Relaxed structures from a DFT study of Si(nPr)Cl3 adsorbed on bare Cu2O(111)

They can include metastable forms and reference structures, such as a clean host or a free molecule. Learned potentials proposed many of the starting structures, and made any amorphous part.

A slab (C3Cl3Cu64H7O32Si), relaxed in r2SCAN+rVV10 with the first 48 atoms held:
110
Lattice="11.9648 0 0 -5.9824 10.3618 0 0 0 30" pbc="T T F"
O 3.5 1.739 5
O 9.482 1.739 5
O 0.509 6.92 5
O 6.491 6.92 5
Cu -1.04 2.603 5.627
Cu 4.942 2.603 5.627
Cu -4.031 7.784 5.627
Cu 1.951 7.784 5.627
Cu 3.378 0.077 5.687
Cu 9.361 0.077 5.687
Cu 2.124 2.662 5.716
Cu 8.107 2.662 5.716
Cu 0.387 5.258 5.687
Cu 6.369 5.258 5.687
Cu -0.867 7.843 5.716
Cu 5.116 7.843 5.716
O 0.505 3.472 6.111
O 6.487 3.472 6.111
O -2.486 8.653 6.111
O 3.496 8.653 6.111
Cu -2.011 4.684 6.224
Cu 3.971 4.684 6.224
Cu -5.002 9.865 6.224
Cu 0.98 9.865 6.224
O -0.15 0.395 7.472
O 5.833 0.395 7.472
O -3.141 5.576 7.472
O 2.841 5.576 7.472
Cu 0.05 3.676 7.914
Cu 6.032 3.676 7.914
Cu -2.941 8.857 7.914
Cu 3.041 8.857 7.914
Cu 1.334 1.229 8.211
Cu 4.325 1.218 8.158
Cu 7.316 1.229 8.211
Cu 10.307 1.218 8.158
Cu -1.658 6.41 8.211
Cu 1.334 6.399 8.158
Cu 4.325 6.41 8.211
Cu 7.316 6.399 8.158
Cu 2.772 3.872 8.253
Cu 8.754 3.872 8.253
Cu -0.219 9.053 8.253
Cu 5.763 9.053 8.253
O 2.842 2.11 8.836
O 8.824 2.11 8.836
O -0.149 7.291 8.836
O 5.833 7.291 8.836
O 5.727 3.934 9.723
O -3.308 8.986 9.736
O 2.682 9.08 9.725
O -0.181 3.731 9.752
Cu 7.309 4.692 10.32
Cu -1.799 9.932 10.283
Cu 4.244 4.777 10.413
Cu -3.178 7.247 10.37
Cu 2.675 7.358 10.407
Cu 4.203 9.901 10.418
Cu 1.2 9.991 10.371
Cu -0.207 2.042 10.505
Cu 5.688 2.231 10.451
Cu -1.642 4.585 10.489
Cu 1.267 4.643 10.466
Cu -4.774 9.832 10.504
Cu 8.554 2.172 10.649
Cu 2.881 1.972 10.665
Cu -0.355 7.112 10.661
Cu 5.585 7.42 10.658
O 5.661 0.477 10.998
O -3.13 5.507 11.026
O 2.73 5.62 11.044
O 11.686 0.336 11.204
O 2.921 1.86 12.499
O 8.39 2.312 12.479
Cu 10.182 2.894 12.486
Cu 1.413 3.019 12.474
Cu 7.732 5.913 12.508
O -0.561 6.864 12.486
O 5.268 7.624 12.478
Cu -0.73 9.823 12.546
Cu 8.242 0.484 12.775
Cu 4.248 3.092 12.827
Cu 6.94 3.402 12.824
Cu -0.178 5.056 12.798
Cu 3.645 8.426 12.831
Cu 2.828 0.057 12.87
Cu 10.864 0.338 12.901
Cu 2.403 5.52 12.861
Cu 0.829 8.022 12.915
Cu 6.965 8.198 12.927
Cu 5.385 5.856 12.973
Cu -2.061 7.833 12.955
O 2.115 9.17 13.435
O -0.209 3.263 13.582
O 5.49 4.177 13.569
O -3.445 8.79 13.603
H -2.384 4.732 14.449
Cl 1.772 5.718 14.856
Cl 10.698 0.879 15.069
Si -0.282 2.787 15.138
H 8.728 3.425 15.247
C 9.339 4.316 15.439
H 7.603 5.584 15.677
Cl 1.548 2.321 15.87
C -1.324 3.916 16.154
C 8.526 5.344 16.212
H -2.874 6.27 16.344
H -0.709 4.802 16.353
H -1.538 3.454 17.123
H 8.252 4.968 17.2

A slab (C3Cl3Cu64H7O32Si), relaxed in r2SCAN+rVV10 with the first 48 atoms held:
110
Lattice="11.9648 0 0 -5.9824 10.3618 0 0 0 30" pbc="T T F"
O 3.5 1.739 5
O 9.482 1.739 5
O 0.509 6.92 5
O 6.491 6.92 5
Cu -1.04 2.603 5.627
Cu 4.942 2.603 5.627
Cu -4.031 7.784 5.627
Cu 1.951 7.784 5.627
Cu 3.378 0.077 5.687
Cu 9.361 0.077 5.687
Cu 2.124 2.662 5.716
Cu 8.107 2.662 5.716
Cu 0.387 5.258 5.687
Cu 6.369 5.258 5.687
Cu -0.867 7.843 5.716
Cu 5.116 7.843 5.716
O 0.505 3.472 6.111
O 6.487 3.472 6.111
O -2.486 8.653 6.111
O 3.496 8.653 6.111
Cu -2.011 4.684 6.224
Cu 3.971 4.684 6.224
Cu -5.002 9.865 6.224
Cu 0.98 9.865 6.224
O -0.15 0.395 7.472
O 5.833 0.395 7.472
O -3.141 5.576 7.472
O 2.841 5.576 7.472
Cu 0.05 3.676 7.914
Cu 6.032 3.676 7.914
Cu -2.941 8.857 7.914
Cu 3.041 8.857 7.914
Cu 1.334 1.229 8.211
Cu 4.325 1.218 8.158
Cu 7.316 1.229 8.211
Cu 10.307 1.218 8.158
Cu -1.658 6.41 8.211
Cu 1.334 6.399 8.158
Cu 4.325 6.41 8.211
Cu 7.316 6.399 8.158
Cu 2.772 3.872 8.253
Cu 8.754 3.872 8.253
Cu -0.219 9.053 8.253
Cu 5.763 9.053 8.253
O 2.842 2.11 8.836
O 8.824 2.11 8.836
O -0.149 7.291 8.836
O 5.833 7.291 8.836
O -0.325 3.691 9.732
O 5.776 3.9 9.745
O -3.177 9.1 9.738
O 2.764 8.926 9.75
Cu -1.743 4.731 10.317
Cu 4.194 4.673 10.329
Cu 1.295 9.929 10.282
Cu -0.282 1.981 10.448
Cu 1.175 4.525 10.42
Cu 7.275 4.787 10.384
Cu 2.704 7.185 10.391
Cu -3.15 7.38 10.429
Cu -4.704 9.88 10.449
Cu -1.679 9.989 10.376
Cu 5.821 2.19 10.453
Cu 4.261 9.747 10.475
Cu 8.747 1.84 10.66
Cu 2.896 2.169 10.667
Cu -0.175 7 10.659
Cu 5.931 7.298 10.669
O 2.641 5.449 11.036
O 5.813 0.454 11.06
O -3.194 5.651 11.059
O 11.708 0.276 11.172
Cu 0.182 9.577 12.45
O 8.618 1.478 12.484
O 2.97 2.243 12.508
Cu 9.02 4.449 12.5
O -0.221 6.645 12.49
O 6.077 7.312 12.513
Cu 3.656 5.51 12.632
Cu -4.331 8.289 12.718
Cu 3.006 0.412 12.766
Cu -1.533 7.905 12.783
Cu 1.23 2.71 12.882
Cu 7.32 2.731 12.88
Cu 4.524 3.162 12.897
Cu -0.428 4.859 12.909
Cu 6.057 5.512 12.935
Cu 4.357 7.845 12.912
Cu 2.623 10.041 12.897
Cu 0.373 0.216 12.959
Cu 10.14 2.387 12.981
Cu 1.323 7.538 12.977
O -2.802 9.061 13.319
O -0.352 3.193 13.607
O 6.066 3.826 13.57
O 2.784 8.384 13.602
H -3.221 6.154 14.819
Cl 5.759 10.271 15.106
H 6.627 7.431 15.227
H -3.082 8.6 15.376
H 7.506 5.13 15.561
C 8.149 5.997 15.729
C 7.328 7.243 16.048
Cl 2.619 1.305 16.122
C -3.739 8.47 16.246
H -3.119 5.761 16.535
Si -4.591 10.083 16.457
H 6.717 7.07 16.939
H -3.094 8.345 17.125
Cl -5.48 10.281 18.276

A slab (C3Cl3Cu64H7O32Si), relaxed in r2SCAN+rVV10 with the first 48 atoms held:
110
Lattice="11.9648 0 0 -5.9824 10.3618 0 0 0 30" pbc="T T F"
O 3.5 1.739 5
O 9.482 1.739 5
O 0.509 6.92 5
O 6.491 6.92 5
Cu -1.04 2.603 5.627
Cu 4.942 2.603 5.627
Cu -4.031 7.784 5.627
Cu 1.951 7.784 5.627
Cu 3.378 0.077 5.687
Cu 9.361 0.077 5.687
Cu 2.124 2.662 5.716
Cu 8.107 2.662 5.716
Cu 0.387 5.258 5.687
Cu 6.369 5.258 5.687
Cu -0.867 7.843 5.716
Cu 5.116 7.843 5.716
O 0.505 3.472 6.111
O 6.487 3.472 6.111
O -2.486 8.653 6.111
O 3.496 8.653 6.111
Cu -2.011 4.684 6.224
Cu 3.971 4.684 6.224
Cu -5.002 9.865 6.224
Cu 0.98 9.865 6.224
O -0.15 0.395 7.472
O 5.833 0.395 7.472
O -3.141 5.576 7.472
O 2.841 5.576 7.472
Cu 0.05 3.676 7.914
Cu 6.032 3.676 7.914
Cu -2.941 8.857 7.914
Cu 3.041 8.857 7.914
Cu 1.334 1.229 8.211
Cu 4.325 1.218 8.158
Cu 7.316 1.229 8.211
Cu 10.307 1.218 8.158
Cu -1.658 6.41 8.211
Cu 1.334 6.399 8.158
Cu 4.325 6.41 8.211
Cu 7.316 6.399 8.158
Cu 2.772 3.872 8.253
Cu 8.754 3.872 8.253
Cu -0.219 9.053 8.253
Cu 5.763 9.053 8.253
O 2.842 2.11 8.836
O 8.824 2.11 8.836
O -0.149 7.291 8.836
O 5.833 7.291 8.836
O -0.266 3.687 9.743
O 5.747 3.902 9.74
O 2.751 8.891 9.75
O -3.223 9.09 9.736
Cu -1.711 4.715 10.289
Cu 1.286 9.893 10.287
Cu -0.271 1.963 10.444
Cu 5.795 2.18 10.428
Cu 4.215 4.689 10.442
Cu 7.255 4.79 10.352
Cu 2.721 7.167 10.441
Cu -3.187 7.37 10.425
Cu -1.712 9.965 10.362
Cu 1.222 4.526 10.472
Cu 4.239 9.721 10.483
Cu -4.748 9.86 10.465
Cu 8.725 1.806 10.655
Cu 2.89 2.104 10.66
Cu -0.219 7.015 10.657
Cu 5.86 7.278 10.666
O 5.795 0.434 11.014
O -3.186 5.624 11.005
O 11.669 0.262 11.201
O 2.671 5.454 11.154
Cu 8.941 4.353 12.393
Cu 0.044 9.556 12.425
O 8.585 1.398 12.473
O 2.954 2.113 12.497
O -0.333 6.643 12.477
O 5.931 7.259 12.507
Cu 1.202 2.661 12.718
Cu 2.961 0.287 12.789
Cu 4.532 3.039 12.771
Cu -0.504 4.84 12.816
Cu -1.66 7.871 12.826
Cu -4.471 8.203 12.781
Cu 10.107 2.33 12.928
Cu 7.292 2.65 12.87
Cu 3.392 5.369 12.917
Cu 5.952 5.445 12.851
Cu 4.224 7.796 12.922
Cu 2.527 9.974 12.928
Cu 0.34 0.203 12.985
Cu 1.196 7.533 12.996
O -2.958 8.957 13.414
O -0.368 3.166 13.488
O 6.028 3.761 13.496
O 2.666 8.325 13.661
H 1.951 4.913 14.367
H 3.708 5.185 14.841
H 3.188 2.784 14.919
Cl -0.027 0.079 15.207
C 2.699 4.852 15.18
H 0.649 3.099 15.375
C 2.778 3.424 15.706
H 2.388 5.585 15.927
C 1.404 2.896 16.147
Cl 3.123 0.153 16.284
Si 1.334 1.077 16.49
H 3.49 3.373 16.534
H 1.067 3.402 17.058
Cl 0.569 0.67 18.334

A slab (C3Cl3Cu64H7O32Si), relaxed in r2SCAN+rVV10 with the first 48 atoms held:
110
Lattice="11.9648 0 0 -5.9824 10.3618 0 0 0 30" pbc="T T F"
O 3.5 1.739 5
O 9.482 1.739 5
O 0.509 6.92 5
O 6.491 6.92 5
Cu -1.04 2.603 5.627
Cu 4.942 2.603 5.627
Cu -4.031 7.784 5.627
Cu 1.951 7.784 5.627
Cu 3.378 0.077 5.687
Cu 9.361 0.077 5.687
Cu 2.124 2.662 5.716
Cu 8.107 2.662 5.716
Cu 0.387 5.258 5.687
Cu 6.369 5.258 5.687
Cu -0.867 7.843 5.716
Cu 5.116 7.843 5.716
O 0.505 3.472 6.111
O 6.487 3.472 6.111
O -2.486 8.653 6.111
O 3.496 8.653 6.111
Cu -2.011 4.684 6.224
Cu 3.971 4.684 6.224
Cu -5.002 9.865 6.224
Cu 0.98 9.865 6.224
O -0.15 0.395 7.472
O 5.833 0.395 7.472
O -3.141 5.576 7.472
O 2.841 5.576 7.472
Cu 0.05 3.676 7.914
Cu 6.032 3.676 7.914
Cu -2.941 8.857 7.914
Cu 3.041 8.857 7.914
Cu 1.334 1.229 8.211
Cu 4.325 1.218 8.158
Cu 7.316 1.229 8.211
Cu 10.307 1.218 8.158
Cu -1.658 6.41 8.211
Cu 1.334 6.399 8.158
Cu 4.325 6.41 8.211
Cu 7.316 6.399 8.158
Cu 2.772 3.872 8.253
Cu 8.754 3.872 8.253
Cu -0.219 9.053 8.253
Cu 5.763 9.053 8.253
O 2.842 2.11 8.836
O 8.824 2.11 8.836
O -0.149 7.291 8.836
O 5.833 7.291 8.836
O -0.321 3.676 9.733
O 5.781 3.901 9.746
O -3.184 9.111 9.736
O 2.768 8.929 9.752
Cu -1.733 4.731 10.31
Cu 4.197 4.672 10.329
Cu 1.295 9.925 10.287
Cu 1.176 4.516 10.427
Cu 7.28 4.794 10.378
Cu 2.706 7.188 10.391
Cu -3.155 7.391 10.423
Cu -1.68 9.992 10.374
Cu -0.281 1.968 10.459
Cu 5.825 2.191 10.458
Cu 4.264 9.745 10.49
Cu -4.709 9.882 10.461
Cu 8.74 1.839 10.66
Cu 2.903 2.17 10.665
Cu -0.162 7.007 10.658
Cu 5.926 7.302 10.669
O 2.642 5.45 11.033
O -3.185 5.661 11.042
O 5.814 0.453 11.06
O 11.707 0.267 11.205
O 8.605 1.487 12.485
O 2.985 2.241 12.506
Cu 9.012 4.457 12.481
O -0.197 6.668 12.49
O 6.074 7.323 12.513
Cu 0.187 9.598 12.469
Cu 3.668 5.546 12.619
Cu 3.018 0.403 12.733
Cu 1.24 2.736 12.825
Cu -1.524 7.909 12.787
Cu -4.335 8.282 12.755
Cu 7.317 2.747 12.888
Cu 4.531 3.185 12.875
Cu -0.424 4.878 12.879
Cu 4.371 7.87 12.947
Cu 2.625 10.056 12.921
Cu 0.38 0.208 12.985
Cu 10.134 2.398 12.954
Cu 6.066 5.531 12.958
Cu 1.342 7.562 12.99
O -2.799 9.057 13.318
O -0.349 3.205 13.556
O 6.066 3.843 13.577
O 2.796 8.405 13.634
H 5.116 0.711 14.962
Cl 0 0.316 15.192
H 2.753 1.477 15.305
H -2.653 9.377 15.388
H 5.058 2.304 15.723
C 4.815 1.25 15.869
Cl 6.799 7.553 16.005
C 3.328 1.048 16.135
C -2.995 9.921 16.276
Si -4.773 9.498 16.457
H 5.421 0.868 16.694
H 3.028 1.598 17.032
H -2.488 9.486 17.147
Cl -5.509 9.918 18.308

A slab (C3Cl3Cu64H7O32Si), relaxed in r2SCAN+rVV10 with the first 48 atoms held:
110
Lattice="11.9648 0 0 -5.9824 10.3618 0 0 0 30" pbc="T T F"
O 3.5 1.739 5
O 9.482 1.739 5
O 0.509 6.92 5
O 6.491 6.92 5
Cu -1.04 2.603 5.627
Cu 4.942 2.603 5.627
Cu -4.031 7.784 5.627
Cu 1.951 7.784 5.627
Cu 3.378 0.077 5.687
Cu 9.361 0.077 5.687
Cu 2.124 2.662 5.716
Cu 8.107 2.662 5.716
Cu 0.387 5.258 5.687
Cu 6.369 5.258 5.687
Cu -0.867 7.843 5.716
Cu 5.116 7.843 5.716
O 0.505 3.472 6.111
O 6.487 3.472 6.111
O -2.486 8.653 6.111
O 3.496 8.653 6.111
Cu -2.011 4.684 6.224
Cu 3.971 4.684 6.224
Cu -5.002 9.865 6.224
Cu 0.98 9.865 6.224
O -0.15 0.395 7.472
O 5.833 0.395 7.472
O -3.141 5.576 7.472
O 2.841 5.576 7.472
Cu 0.05 3.676 7.914
Cu 6.032 3.676 7.914
Cu -2.941 8.857 7.914
Cu 3.041 8.857 7.914
Cu 1.334 1.229 8.211
Cu 4.325 1.218 8.158
Cu 7.316 1.229 8.211
Cu 10.307 1.218 8.158
Cu -1.658 6.41 8.211
Cu 1.334 6.399 8.158
Cu 4.325 6.41 8.211
Cu 7.316 6.399 8.158
Cu 2.772 3.872 8.253
Cu 8.754 3.872 8.253
Cu -0.219 9.053 8.253
Cu 5.763 9.053 8.253
O 2.842 2.11 8.836
O 8.824 2.11 8.836
O -0.149 7.291 8.836
O 5.833 7.291 8.836
O -0.313 3.688 9.733
O 5.78 3.917 9.743
O -3.174 9.108 9.741
O 2.759 8.91 9.75
Cu -1.732 4.733 10.311
Cu 4.191 4.681 10.323
Cu 1.296 9.914 10.292
Cu -0.282 1.967 10.428
Cu 5.83 2.205 10.447
Cu 1.185 4.521 10.435
Cu 7.28 4.804 10.376
Cu 2.703 7.174 10.402
Cu -3.149 7.396 10.447
Cu -4.708 9.872 10.449
Cu -1.674 9.993 10.382
Cu 4.258 9.73 10.476
Cu 8.736 1.826 10.655
Cu 2.96 2.147 10.662
Cu -0.206 7.035 10.664
Cu 5.944 7.304 10.671
O 5.824 0.467 11.046
O -3.183 5.659 11.05
O 2.646 5.445 11.066
O 11.703 0.265 11.166
O 8.622 1.466 12.48
O 3.074 2.213 12.502
Cu 9.006 4.45 12.485
O -0.274 6.697 12.495
O 6.088 7.318 12.517
Cu 0.127 9.608 12.464
Cu 3.714 5.487 12.629
Cu 3.052 0.394 12.842
Cu 1.323 2.717 12.77
Cu -0.416 4.886 12.815
Cu -4.338 8.294 12.817
Cu 0.425 0.276 12.938
Cu 10.174 2.381 12.874
Cu 7.347 2.727 12.904
Cu 4.601 3.159 12.916
Cu 4.362 7.841 12.902
Cu -1.58 7.942 12.869
Cu 2.607 10.026 12.883
Cu 6.104 5.527 12.972
Cu 1.288 7.565 12.964
O -0.289 3.192 13.441
O -2.842 9.068 13.472
O 6.125 3.844 13.612
O 2.778 8.366 13.579
Cl 5.865 10.278 15.104
H 9.211 4.334 15.312
H 9.604 1.863 15.396
H -0.43 3.473 15.629
Cl 2.332 1.987 16.009
H 7.827 3.488 16.007
C 8.879 3.733 16.168
C 9.735 2.479 16.295
Si 0.436 1.423 16.477
C -0.747 2.832 16.458
H 9.392 1.87 17.137
H 8.956 4.358 17.06
H -0.578 3.382 17.392
Cl 0.443 0.442 18.261

A slab (C3Cl3Cu64H7O32Si), relaxed in r2SCAN+rVV10 with the first 48 atoms held:
110
Lattice="11.9648 0 0 -5.9824 10.3618 0 0 0 30" pbc="T T F"
O 3.5 1.739 5
O 9.482 1.739 5
O 0.509 6.92 5
O 6.491 6.92 5
Cu -1.04 2.603 5.627
Cu 4.942 2.603 5.627
Cu -4.031 7.784 5.627
Cu 1.951 7.784 5.627
Cu 3.378 0.077 5.687
Cu 9.361 0.077 5.687
Cu 2.124 2.662 5.716
Cu 8.107 2.662 5.716
Cu 0.387 5.258 5.687
Cu 6.369 5.258 5.687
Cu -0.867 7.843 5.716
Cu 5.116 7.843 5.716
O 0.505 3.472 6.111
O 6.487 3.472 6.111
O -2.486 8.653 6.111
O 3.496 8.653 6.111
Cu -2.011 4.684 6.224
Cu 3.971 4.684 6.224
Cu -5.002 9.865 6.224
Cu 0.98 9.865 6.224
O -0.15 0.395 7.472
O 5.833 0.395 7.472
O -3.141 5.576 7.472
O 2.841 5.576 7.472
Cu 0.05 3.676 7.914
Cu 6.032 3.676 7.914
Cu -2.941 8.857 7.914
Cu 3.041 8.857 7.914
Cu 1.334 1.229 8.211
Cu 4.325 1.218 8.158
Cu 7.316 1.229 8.211
Cu 10.307 1.218 8.158
Cu -1.658 6.41 8.211
Cu 1.334 6.399 8.158
Cu 4.325 6.41 8.211
Cu 7.316 6.399 8.158
Cu 2.772 3.872 8.253
Cu 8.754 3.872 8.253
Cu -0.219 9.053 8.253
Cu 5.763 9.053 8.253
O 2.842 2.11 8.836
O 8.824 2.11 8.836
O -0.149 7.291 8.836
O 5.833 7.291 8.836
O 5.67 3.795 9.737
O -0.317 3.895 9.724
O 2.798 8.918 9.749
O -3.238 9.12 9.723
Cu 7.175 4.749 10.284
Cu -1.658 9.875 10.334
Cu 5.796 2.059 10.386
Cu -0.322 2.173 10.407
Cu 1.204 4.718 10.412
Cu -1.795 4.811 10.374
Cu -3.285 7.416 10.449
Cu -4.727 9.956 10.409
Cu 4.202 4.646 10.494
Cu 2.777 7.231 10.505
Cu 1.345 9.762 10.513
Cu 4.247 9.829 10.463
Cu 8.624 1.93 10.662
Cu 2.585 2.225 10.655
Cu 5.854 7.144 10.665
Cu -0.395 7.356 10.653
O 11.702 0.433 11.039
O 8.651 5.663 10.997
O 5.843 0.326 11.055
O 2.711 5.515 11.18
Cu 4.367 8.214 12.441
Cu 4.732 0.694 12.546
O 8.424 1.685 12.487
O 2.267 2.411 12.475
O 5.87 7.033 12.497
O -0.562 7.487 12.484
Cu 1.224 8.055 12.547
Cu 8.24 4.66 12.551
Cu 0.655 3.229 12.828
Cu -0.703 5.66 12.78
Cu -4.75 8.248 12.815
Cu -2.036 8.549 12.817
Cu 2.862 10.228 12.777
Cu 11.386 0.314 12.858
Cu 6.925 2.667 12.934
Cu 9.806 2.852 12.908
Cu 3.965 2.998 12.907
Cu 5.799 5.227 12.86
Cu 1.941 5.482 12.897
Cu 2.376 0.639 12.959
O -0.866 3.986 13.439
O 5.519 3.592 13.583
O 2.774 8.438 13.646
O -3.494 9.319 13.551
H 0.803 10.229 14.183
H 5.235 0.268 14.943
Cl 10.745 0.488 14.854
C 6.288 0.035 15.148
Cl 1.847 5.955 15.071
Si 2.821 7.874 15.167
H 6.744 0.921 15.597
H -0.077 8.32 15.584
Cl 4.707 7.393 15.741
C 0.419 9.178 16.054
C 1.872 8.827 16.428
H 2.446 9.733 16.649
H -0.134 9.374 16.976
H 1.898 8.217 17.337

A slab (C3Cl3Cu64H7O32Si), relaxed in r2SCAN+rVV10 with the first 48 atoms held:
110
Lattice="11.9648 0 0 -5.9824 10.3618 0 0 0 30" pbc="T T F"
O 3.5 1.739 5
O 9.482 1.739 5
O 0.509 6.92 5
O 6.491 6.92 5
Cu -1.04 2.603 5.627
Cu 4.942 2.603 5.627
Cu -4.031 7.784 5.627
Cu 1.951 7.784 5.627
Cu 3.378 0.077 5.687
Cu 9.361 0.077 5.687
Cu 2.124 2.662 5.716
Cu 8.107 2.662 5.716
Cu 0.387 5.258 5.687
Cu 6.369 5.258 5.687
Cu -0.867 7.843 5.716
Cu 5.116 7.843 5.716
O 0.505 3.472 6.111
O 6.487 3.472 6.111
O -2.486 8.653 6.111
O 3.496 8.653 6.111
Cu -2.011 4.684 6.224
Cu 3.971 4.684 6.224
Cu -5.002 9.865 6.224
Cu 0.98 9.865 6.224
O -0.15 0.395 7.472
O 5.833 0.395 7.472
O -3.141 5.576 7.472
O 2.841 5.576 7.472
Cu 0.05 3.676 7.914
Cu 6.032 3.676 7.914
Cu -2.941 8.857 7.914
Cu 3.041 8.857 7.914
Cu 1.334 1.229 8.211
Cu 4.325 1.218 8.158
Cu 7.316 1.229 8.211
Cu 10.307 1.218 8.158
Cu -1.658 6.41 8.211
Cu 1.334 6.399 8.158
Cu 4.325 6.41 8.211
Cu 7.316 6.399 8.158
Cu 2.772 3.872 8.253
Cu 8.754 3.872 8.253
Cu -0.219 9.053 8.253
Cu 5.763 9.053 8.253
O 2.842 2.11 8.836
O 8.824 2.11 8.836
O -0.149 7.291 8.836
O 5.833 7.291 8.836
O 5.722 3.759 9.743
O -0.189 3.977 9.73
O -3.318 8.982 9.722
O 2.83 8.983 9.758
Cu 1.264 9.813 10.31
Cu -4.746 9.982 10.338
Cu 5.702 2.012 10.372
Cu 7.228 4.611 10.408
Cu 4.254 4.663 10.437
Cu -3.279 7.276 10.417
Cu -1.797 9.772 10.434
Cu 4.287 9.961 10.374
Cu -0.171 2.287 10.484
Cu -1.693 4.764 10.471
Cu 1.303 4.772 10.489
Cu 2.843 7.288 10.52
Cu 2.83 1.894 10.658
Cu 8.99 2.069 10.671
Cu 5.751 7.045 10.659
Cu -0.134 7.444 10.663
O 5.712 0.271 10.997
O -0.229 0.539 11.036
O 8.698 5.542 11.05
O 2.81 5.564 11.209
O 2.756 1.737 12.491
O 9.272 2.058 12.501
Cu 1.355 3.001 12.456
Cu -0.346 5.695 12.499
O 5.69 6.733 12.488
O -0.115 7.58 12.495
Cu 5.934 9.736 12.519
Cu 6.78 0.444 12.557
Cu 4.417 2.515 12.782
Cu -1.318 3.3 12.792
Cu 5.815 4.927 12.84
Cu -1.845 8.116 12.82
Cu -3.449 10.297 12.828
Cu 7.577 2.687 12.923
Cu 3.224 4.861 12.908
Cu -3.011 5.3 12.865
Cu 4.345 7.918 12.928
Cu 1.494 8.4 12.873
Cu 9.176 0.273 12.964
Cu 7.16 7.727 12.976
O 5.941 3.23 13.44
O 0.252 4.163 13.587
O -3.4 8.652 13.569
O 3.05 8.959 13.61
H 0.086 1.532 14.446
Cl 9.1 4.652 14.859
Si 0.703 4.33 15.143
Cl 2.847 4.438 15.071
H 1.653 1.471 15.229
C 0.578 1.536 15.432
H -5.592 9.756 15.669
Cl 0.189 6.141 15.891
C 0.123 0.307 16.207
C 0.257 2.856 16.153
H 11.005 0.313 16.349
H -0.818 2.933 16.352
H 0.764 2.903 17.122
H 0.596 0.267 17.191
